Relaxed surfaces of SrCo2La2ThO8 (P4/mmm)

Miller indices refer to the conventional cell with roughly a = 4.0 Å, c = 12.4 Å. A slab's termination, or an adsorbate's site, needn't be the most stable one. Unless it was free, the lattice is the bulk crystal's, which may come from another functional.

A (001) slab (4 Co, 4 La, 16 O, 2 Sr and 2 Th atoms), relaxed in r2SCAN with the first 8 atoms held:
28
Lattice="5.5899 0 0 0 5.668 0 0 0 28.2476" pbc="T T F"
La 2.795 0 13.14
La 0 2.834 13.14
O 1.397 1.417 14.428
O 4.192 1.417 14.428
O 1.397 4.251 14.428
O 4.192 4.251 14.428
Th 0 0 15.821
Th 2.795 2.834 15.821
Co 2.795 2.834 7.817
O 1.623 1.639 8.163
O 3.966 4.029 8.163
Sr 2.795 0 9.514
Sr 0 2.834 9.52
O 4.137 1.482 11.131
O 1.453 4.186 11.131
Co 0 0 11.242
Co 2.795 2.834 11.198
O 1.329 1.338 11.33
O 4.261 4.33 11.33
O 4.199 1.41 17.141
O 1.391 4.258 17.141
O 1.395 1.413 17.3
O 4.195 4.255 17.3
La 2.795 0 18.515
La 0 2.834 18.511
O 3.96 1.647 20.044
O 1.63 4.021 20.044
Co 2.795 2.834 20.46

A (103) slab (16 Co, 16 La, 64 O, 8 Sr and 8 Th atoms), relaxed in r2SCAN:
112
Lattice="7.9607 0 0 -0.1658 17.3406 0 0 0 26.6587" pbc="T T F"
O 1.907 10.863 7.952
O 5.988 15.541 8.095
O 1.997 15.561 8.095
O -0.005 6.441 8.282
O 0.142 1.404 8.502
O 4.134 1.399 8.506
O 4.232 6.478 8.461
La 6.012 13.212 8.627
La 2.003 13.295 8.623
Co 0.316 10.333 8.685
O 6.553 10.773 8.661
Sr 6.116 7.867 8.773
Co 3.24 10.067 8.821
Sr 2.065 7.32 8.901
Th -0.01 16.488 9.054
Th 3.988 16.481 9.055
La 2.128 2.393 9.297
La 6.109 2.318 9.361
O 5.974 4.727 9.359
O 2.341 4.894 9.35
Co 4.168 5.046 9.419
Co 7.881 5.09 9.371
O 4.009 14.021 9.415
O 0.007 14.051 9.44
O 2.15 0.158 10.027
O 6.126 0.101 10.066
O 4.107 9.126 10.077
O 0.186 9.042 10.156
O 0.168 3.721 10.641
O 4.081 3.646 10.76
O 2.012 12.72 10.885
O 5.988 12.763 10.897
La 6.036 10.402 11.328
O 6.073 7.668 11.443
O 0.002 16.04 11.381
O 3.97 16.029 11.371
Co 0.105 7.569 11.467
O 2.106 7.569 11.55
Co 4.091 7.584 11.481
La 2.017 10.338 11.488
Sr 2.095 4.953 11.861
Sr 6.064 4.971 11.866
Th 0.013 13.692 11.915
Th 4.003 13.679 11.897
O 6.16 2.35 12.127
Co 0.129 2.381 12.137
O 2.063 2.355 12.107
Co 4.113 2.365 12.163
O 0.04 11.329 12.337
O 4.033 11.311 12.323
La 1.974 17.044 12.311
La 5.966 16.972 12.376
O 2.003 14.693 12.85
O 5.98 14.676 12.906
O 4.107 6.298 13.001
O 0.077 6.24 13.057
O 0.108 0.962 13.604
O 4.139 1.015 13.555
O 6.03 9.923 13.701
O 2.045 9.906 13.758
La 6.044 7.627 14.232
La 2.074 7.555 14.297
O 0.015 13.288 14.284
O 4.008 13.27 14.27
Co 0.1 4.893 14.446
O 2.156 4.904 14.501
Co 4.086 4.878 14.472
O 6.011 4.91 14.484
Sr 2.119 2.306 14.747
Sr 6.11 2.286 14.743
Th 0.045 10.92 14.71
Th 4.035 10.907 14.692
La 2.031 14.26 15.119
Co -0.041 17.015 15.128
O 1.942 17.03 15.055
Co 3.945 17.029 15.137
O 0.077 8.57 15.236
O 4.047 8.559 15.226
O 5.939 16.928 15.166
La 5.973 14.197 15.278
O 6.021 11.836 15.71
O 2.036 11.879 15.723
O 0.132 3.614 15.844
O 4.047 3.537 15.97
O 6.049 7.159 16.543
O -0.054 15.472 16.531
O 3.861 15.56 16.451
O 2.064 7.102 16.581
Co 0.048 2.214 17.187
Co 4.296 2.171 17.238
La 6.065 4.942 17.247
O 4.04 10.549 17.167
O 0.039 10.579 17.192
O 1.875 2.366 17.256
O 6.205 2.535 17.253
La 2.086 4.867 17.311
Th 0.06 8.12 17.554
Th 4.058 8.112 17.554
Sr 1.987 17.281 17.703
Co 0.812 14.534 17.79
Sr 5.895 16.728 17.836
O 5.456 13.828 17.945
Co 3.731 14.267 17.922
La 2.045 11.305 17.985
La 5.996 11.388 17.979
O 7.944 0.778 18.139
O 0.08 5.861 18.103
O 4.071 5.856 18.105
O 4.224 0.818 18.323
O 2.05 9.039 18.514
O 6.021 9.06 18.514
O 2.144 13.734 18.657

A (001) slab (4 Co, 4 La, 16 O, 2 Sr and 2 Th atoms, net moment 0.3 μB), relaxed in r2SCAN with the first 12 atoms held:
28
Lattice="5.5899 0 0 0 5.668 0 0 0 26.5339" pbc="T T F"
La 2.795 0 11.426
La 0 2.834 11.426
O 1.397 1.417 12.714
O 4.192 1.417 12.714
O 1.397 4.251 12.714
O 4.192 4.251 12.714
Th 0 0 14.108
Th 2.795 2.834 14.108
O 1.397 1.417 15.501
O 4.192 1.417 15.501
O 1.397 4.251 15.501
O 4.192 4.251 15.501
Sr 2.795 0 7.938
Sr 0 2.834 7.936
Co 0 0 9.371
O 1.397 1.417 9.386
O 4.193 1.417 9.386
Co 2.795 2.834 9.369
O 1.397 4.251 9.386
O 4.193 4.251 9.386
La 2.795 0 16.863
La 0 2.834 16.862
O 1.408 1.429 18.532
O 4.182 1.429 18.532
O 1.408 4.239 18.532
O 4.182 4.239 18.532
Co 0 0 18.765
Co 2.795 2.834 18.753

A (101) slab (12 Co, 12 La, 48 O, 6 Sr and 6 Th atoms), relaxed in r2SCAN:
84
Lattice="7.9607 0 0 -0.0553 13.1899 0 0 0 26.1827" pbc="T T F"
O 2.098 0.265 7.887
O 6.079 0.265 7.887
O 0.095 6.767 7.905
O 4.075 6.767 7.905
Co 0.006 0.276 8.01
Co 3.986 0.276 8.01
La 2.076 7.927 8.356
La 6.057 7.927 8.356
O 2.106 3.701 8.87
O 6.087 3.701 8.87
O 0.067 9.723 8.9
O 4.047 9.723 8.9
Th 0.113 4.887 9.351
Th 4.093 4.887 9.351
Sr 2.068 11.345 9.355
Sr 6.048 11.345 9.355
O 2.1 6.249 9.814
O 6.08 6.249 9.814
O 0.104 13.045 9.861
O 4.084 13.045 9.861
La 2.114 1.771 10.23
La 6.095 1.771 10.23
O 0.12 2.92 10.721
O 4.101 2.92 10.721
O 2.081 9.092 10.72
O 6.062 9.092 10.72
Co 0.105 9.17 10.718
Co 4.086 9.17 10.718
O 0.121 5.521 11.637
O 4.102 5.521 11.637
Co 0.076 12.387 11.683
O 2.064 12.383 11.679
Co 4.057 12.387 11.683
O 6.045 12.383 11.679
La 2.127 6.777 12.116
La 6.108 6.777 12.116
O 2.1 2.28 12.596
O 6.08 2.28 12.596
O 0.117 8.533 12.608
O 4.097 8.533 12.608
Th 0.111 3.593 13.091
Th 4.091 3.593 13.091
Sr 2.073 10.188 13.091
Sr 6.053 10.188 13.091
O 2.102 4.905 13.587
O 6.082 4.905 13.587
O 0.049 11.842 13.575
O 4.029 11.842 13.575
La 2.074 0.408 14.067
La 6.055 0.408 14.067
O 0.1 1.664 14.545
O 4.08 1.664 14.545
Co 0.09 7.989 14.499
O 2.082 7.993 14.504
Co 4.07 7.989 14.499
O 6.062 7.993 14.504
O 0.101 4.265 15.462
O 4.081 4.265 15.462
Co 0.06 11.205 15.464
Co 4.041 11.205 15.464
O 2.065 11.284 15.463
O 6.045 11.284 15.463
La 2.087 5.415 15.953
La 6.067 5.415 15.953
O 0.062 7.33 16.322
O 4.042 7.33 16.322
O 2.102 0.936 16.368
O 6.082 0.936 16.368
Th 0.108 2.298 16.832
Th 4.089 2.298 16.832
Sr 2.078 9.031 16.827
Sr 6.059 9.031 16.827
O 2.095 3.484 17.313
O 6.076 3.484 17.313
O 0.099 10.652 17.283
O 4.079 10.652 17.283
La 2.07 12.448 17.826
La 6.05 12.448 17.826
Co 0.215 6.909 18.173
Co 4.196 6.909 18.173
O 0.126 0.419 18.278
O 4.107 0.419 18.278
O 2.103 6.92 18.296
O 6.084 6.92 18.296

A (102) slab (16 Co, 16 La, 64 O, 8 Sr and 8 Th atoms), relaxed in r2SCAN:
112
Lattice="7.9607 0 0 3.8698 14.8827 0 0 0 29.0915" pbc="T T F"
Sr 5.887 11.871 8.034
O 5.817 9.427 8.421
O 10.133 9.122 8.459
O 4.059 5.457 8.564
O 8.025 5.464 8.58
Co 4.041 9.134 8.692
Co 8.319 9.195 8.683
O 7.707 13.375 8.698
O 2.088 2.208 8.777
O 6.07 2.178 8.754
O 4.128 13.234 8.982
La 2.062 6.441 9.235
La 6.034 6.466 9.237
Th 4.085 3.234 9.542
Th 8.041 3.233 9.55
La 2.107 0.025 9.716
La 9.934 14.823 9.651
Co 8.056 12.199 10.128
O 7.955 8.209 10.168
O 2.093 4.453 10.307
O 6.048 4.462 10.293
O 4.032 8.08 10.322
O 4.121 1.047 10.439
O 8.029 1.051 10.429
Co 3.897 12.105 10.387
O 6.203 12.003 10.471
O 9.827 12.166 10.512
Sr 6.032 9.631 11.17
Sr 9.96 9.641 11.223
O 1.943 7.087 11.849
O 4.089 3.331 11.917
O 8.062 3.347 11.906
O 6.152 7.046 11.869
Co 4.038 7.107 11.926
Co 8.024 7.097 11.953
O 3.996 11.086 11.96
O 5.983 14.816 12.078
O 9.963 14.801 12.057
O 8.034 10.883 12.353
La 2.107 4.403 12.661
La 6.064 4.41 12.66
Th 4.109 1.079 12.871
Th 8.076 1.067 12.855
La 6.02 12.636 13.047
La 9.958 12.65 13.067
O 4.053 6.086 13.471
O 6.102 2.239 13.617
O 2.103 2.251 13.63
O 8.07 5.968 13.7
Co 4.042 9.935 13.699
O 5.866 9.91 13.787
Co 8.004 9.855 13.813
O 10.178 9.895 13.825
O 4.012 13.708 13.772
O 7.987 13.741 13.783
Sr 2.117 7.434 14.549
Sr 6.01 7.429 14.544
O 8.101 1.124 15.31
O 4.116 1.157 15.32
O 2.261 4.953 15.306
O 5.91 4.969 15.269
Co 8.084 5.009 15.281
Co 4.085 4.93 15.394
O 8.018 8.895 15.393
O 6.025 12.614 15.462
O 9.987 12.625 15.476
O 4.075 8.778 15.623
La 2.107 2.229 16.045
La 6.13 2.215 16.025
Th 4.018 13.785 16.22
Th 8.013 13.797 16.237
La 6.021 10.462 16.431
La 10.024 10.454 16.432
O 8.055 3.982 16.741
O 2.144 0.048 17.014
O 6.125 0.063 17.035
O 4.132 3.778 17.133
Co 8.064 7.767 17.14
Co 4.09 7.757 17.166
O 6.185 7.776 17.244
O 9.936 7.818 17.224
O 4.038 11.534 17.175
O 8.027 11.517 17.186
Sr 2.095 5.232 17.923
Sr 6.129 5.223 17.871
O 6.262 2.698 18.581
O 1.925 2.861 18.622
Co 4.231 2.759 18.706
O 4.006 13.817 18.653
O 8.059 13.814 18.664
O 4.095 6.784 18.771
O 6.035 10.41 18.785
O 10.04 10.402 18.799
O 8.133 6.655 18.926
Co 8.032 2.664 18.964
La 6.155 0.041 19.441
La 6.021 14.839 19.375
Th 8.047 11.631 19.542
Th 4.043 11.63 19.55
La 6.066 8.424 19.856
La 10.055 8.398 19.855
O 3.999 1.63 20.111
O 6.04 12.656 20.315
O 10.019 12.686 20.338
O 0.421 1.489 20.394
Co 4.087 5.73 20.401
Co 7.768 5.67 20.411
O 4.068 9.407 20.528
O 8.063 9.4 20.512
O 5.954 5.741 20.635
O 2.31 5.437 20.673
Sr 2.241 2.993 21.059
